Relaxed structures from a DFT study of a single Ir adatom at an A step (with a square microfacet), with Ta in every second site of its edge, of Ir(111)

They can include metastable forms and reference structures, such as a clean host or a free molecule. Learned potentials proposed many of the starting structures, and made any amorphous part.

A clean slab (Ir78Ta2), relaxed in r2SCAN+rVV10 with the first 40 atoms held:
80
Lattice="10.8442 0 0 0 11.1779 0 0 0 24.3" pbc="T T F"
Ir 0 1.315 2
Ir 2.711 1.315 2
Ir 5.422 1.315 2
Ir 8.133 1.315 2
Ir 1.356 10.192 2.465
Ir 4.067 10.192 2.465
Ir 6.778 10.192 2.465
Ir 9.489 10.192 2.465
Ir 0 7.89 2.93
Ir 2.711 7.89 2.93
Ir 5.422 7.89 2.93
Ir 8.133 7.89 2.93
Ir 1.356 5.589 3.395
Ir 4.067 5.589 3.395
Ir 6.778 5.589 3.395
Ir 9.489 5.589 3.395
Ir 0 3.288 3.86
Ir 2.711 3.288 3.86
Ir 5.422 3.288 3.86
Ir 8.133 3.288 3.86
Ir 1.356 0.986 4.325
Ir 4.067 0.986 4.325
Ir 6.778 0.986 4.325
Ir 9.489 0.986 4.325
Ir 0 9.863 4.79
Ir 2.711 9.863 4.79
Ir 5.422 9.863 4.79
Ir 8.133 9.863 4.79
Ir 1.356 7.562 5.255
Ir 4.067 7.562 5.255
Ir 6.778 7.562 5.255
Ir 9.489 7.562 5.255
Ir 0 5.26 5.719
Ir 2.711 5.26 5.719
Ir 5.422 5.26 5.719
Ir 8.133 5.26 5.719
Ir 1.356 2.959 6.184
Ir 4.067 2.959 6.184
Ir 6.778 2.959 6.184
Ir 9.489 2.959 6.184
Ir 0.004 0.666 6.652
Ir 2.707 0.666 6.652
Ir 5.426 0.666 6.652
Ir 8.129 0.666 6.652
Ir 4.067 9.533 7.057
Ir 9.489 9.533 7.057
Ir 1.356 9.553 7.069
Ir 6.778 9.553 7.069
Ir 0 7.258 7.563
Ir 2.711 7.258 7.563
Ir 5.422 7.258 7.563
Ir 8.133 7.258 7.563
Ir 1.356 4.945 7.988
Ir 6.778 4.945 7.988
Ir 4.067 4.954 8.002
Ir 9.489 4.954 8.002
Ir 2.724 2.618 8.504
Ir 5.409 2.618 8.504
Ir 8.146 2.618 8.504
Ir 10.831 2.618 8.504
Ir 1.356 0.323 9.07
Ir 4.067 0.321 9.062
Ir 6.778 0.323 9.07
Ir 9.489 0.321 9.062
Ir 0.005 9.226 9.358
Ir 2.706 9.226 9.358
Ir 5.428 9.226 9.358
Ir 8.128 9.226 9.358
Ir 4.067 6.904 9.845
Ir 9.489 6.904 9.845
Ir 1.356 6.953 9.836
Ir 6.778 6.953 9.836
Ir 2.715 4.649 10.28
Ir 5.418 4.649 10.28
Ir 8.137 4.649 10.28
Ir 10.84 4.649 10.28
Ta 4.067 2.329 10.742
Ta 9.489 2.329 10.742
Ir 1.356 2.42 10.738
Ir 6.778 2.42 10.738

A clean slab (Ir78Ta2), relaxed in PBEsol with the first 40 atoms held:
80
Lattice="10.834 0 0 0 11.1674 0 0 0 24.2772" pbc="T T F"
Ir 0 1.314 1.998
Ir 2.708 1.314 1.998
Ir 5.417 1.314 1.998
Ir 8.125 1.314 1.998
Ir 1.354 10.182 2.463
Ir 4.063 10.182 2.463
Ir 6.771 10.182 2.463
Ir 9.48 10.182 2.463
Ir 0 7.883 2.927
Ir 2.708 7.883 2.927
Ir 5.417 7.883 2.927
Ir 8.125 7.883 2.927
Ir 1.354 5.584 3.392
Ir 4.063 5.584 3.392
Ir 6.771 5.584 3.392
Ir 9.48 5.584 3.392
Ir 0 3.284 3.856
Ir 2.708 3.284 3.856
Ir 5.417 3.284 3.856
Ir 8.125 3.284 3.856
Ir 1.354 0.985 4.321
Ir 4.063 0.985 4.321
Ir 6.771 0.985 4.321
Ir 9.48 0.985 4.321
Ir 0 9.854 4.785
Ir 2.708 9.854 4.785
Ir 5.417 9.854 4.785
Ir 8.125 9.854 4.785
Ir 1.354 7.554 5.25
Ir 4.063 7.554 5.25
Ir 6.771 7.554 5.25
Ir 9.48 7.554 5.25
Ir 0 5.255 5.714
Ir 2.708 5.255 5.714
Ir 5.417 5.255 5.714
Ir 8.125 5.255 5.714
Ir 1.354 2.956 6.179
Ir 4.063 2.956 6.179
Ir 6.771 2.956 6.179
Ir 9.48 2.956 6.179
Ir 0.004 0.666 6.646
Ir 2.705 0.666 6.646
Ir 5.421 0.666 6.646
Ir 8.122 0.666 6.646
Ir 1.354 9.544 7.066
Ir 4.063 9.524 7.053
Ir 6.771 9.544 7.066
Ir 9.48 9.524 7.053
Ir 0 7.25 7.553
Ir 2.709 7.25 7.553
Ir 5.417 7.25 7.553
Ir 8.126 7.25 7.553
Ir 1.354 4.943 7.981
Ir 4.063 4.949 7.994
Ir 6.771 4.943 7.981
Ir 9.48 4.949 7.994
Ir 2.721 2.618 8.494
Ir 5.404 2.618 8.494
Ir 8.138 2.618 8.494
Ir 10.821 2.618 8.494
Ir 4.063 0.323 9.041
Ir 9.48 0.323 9.041
Ir 1.354 0.325 9.051
Ir 6.771 0.325 9.051
Ir 0.005 9.216 9.348
Ir 2.704 9.216 9.348
Ir 5.422 9.216 9.348
Ir 8.121 9.216 9.348
Ir 1.354 6.949 9.823
Ir 4.063 6.903 9.831
Ir 6.771 6.949 9.823
Ir 9.48 6.903 9.831
Ir 2.712 4.647 10.268
Ir 5.414 4.647 10.268
Ir 8.129 4.647 10.268
Ir 10.831 4.647 10.268
Ta 4.063 2.345 10.734
Ta 9.48 2.345 10.734
Ir 1.354 2.42 10.723
Ir 6.771 2.42 10.723

A clean slab (Ir78Ta2), relaxed in RPBE with the first 40 atoms held:
80
Lattice="10.9924 0 0 0 11.3307 0 0 0 24.6322" pbc="T T F"
Ir 0 1.333 2.027
Ir 2.748 1.333 2.027
Ir 5.496 1.333 2.027
Ir 8.244 1.333 2.027
Ir 1.374 10.331 2.499
Ir 4.122 10.331 2.499
Ir 6.87 10.331 2.499
Ir 9.618 10.331 2.499
Ir 0 7.998 2.97
Ir 2.748 7.998 2.97
Ir 5.496 7.998 2.97
Ir 8.244 7.998 2.97
Ir 1.374 5.665 3.441
Ir 4.122 5.665 3.441
Ir 6.87 5.665 3.441
Ir 9.618 5.665 3.441
Ir 0 3.333 3.913
Ir 2.748 3.333 3.913
Ir 5.496 3.333 3.913
Ir 8.244 3.333 3.913
Ir 1.374 1 4.384
Ir 4.122 1 4.384
Ir 6.87 1 4.384
Ir 9.618 1 4.384
Ir 0 9.998 4.855
Ir 2.748 9.998 4.855
Ir 5.496 9.998 4.855
Ir 8.244 9.998 4.855
Ir 1.374 7.665 5.326
Ir 4.122 7.665 5.326
Ir 6.87 7.665 5.326
Ir 9.618 7.665 5.326
Ir 0 5.332 5.798
Ir 2.748 5.332 5.798
Ir 5.496 5.332 5.798
Ir 8.244 5.332 5.798
Ir 1.374 2.999 6.269
Ir 4.122 2.999 6.269
Ir 6.87 2.999 6.269
Ir 9.618 2.999 6.269
Ir 0.004 0.677 6.739
Ir 2.744 0.677 6.739
Ir 5.5 0.677 6.739
Ir 8.241 0.677 6.739
Ir 4.122 9.664 7.149
Ir 9.618 9.664 7.149
Ir 1.374 9.685 7.162
Ir 6.87 9.685 7.162
Ir 0 7.357 7.661
Ir 2.748 7.357 7.661
Ir 5.496 7.357 7.661
Ir 8.245 7.357 7.661
Ir 1.374 5.016 8.094
Ir 4.122 5.023 8.107
Ir 6.87 5.016 8.094
Ir 9.618 5.023 8.107
Ir 2.761 2.654 8.621
Ir 5.483 2.654 8.621
Ir 8.257 2.654 8.621
Ir 10.979 2.654 8.621
Ir 1.374 0.328 9.187
Ir 4.122 0.329 9.187
Ir 6.87 0.328 9.187
Ir 9.618 0.329 9.187
Ir 0.005 9.355 9.48
Ir 2.743 9.355 9.48
Ir 5.502 9.355 9.48
Ir 8.239 9.355 9.48
Ir 4.122 7.002 9.974
Ir 9.618 7.002 9.974
Ir 1.374 7.057 9.965
Ir 6.87 7.057 9.965
Ir 2.752 4.719 10.419
Ir 5.492 4.719 10.419
Ir 8.248 4.719 10.419
Ir 10.988 4.719 10.419
Ta 4.122 2.384 10.877
Ta 9.618 2.384 10.877
Ir 1.374 2.461 10.886
Ir 6.87 2.461 10.886
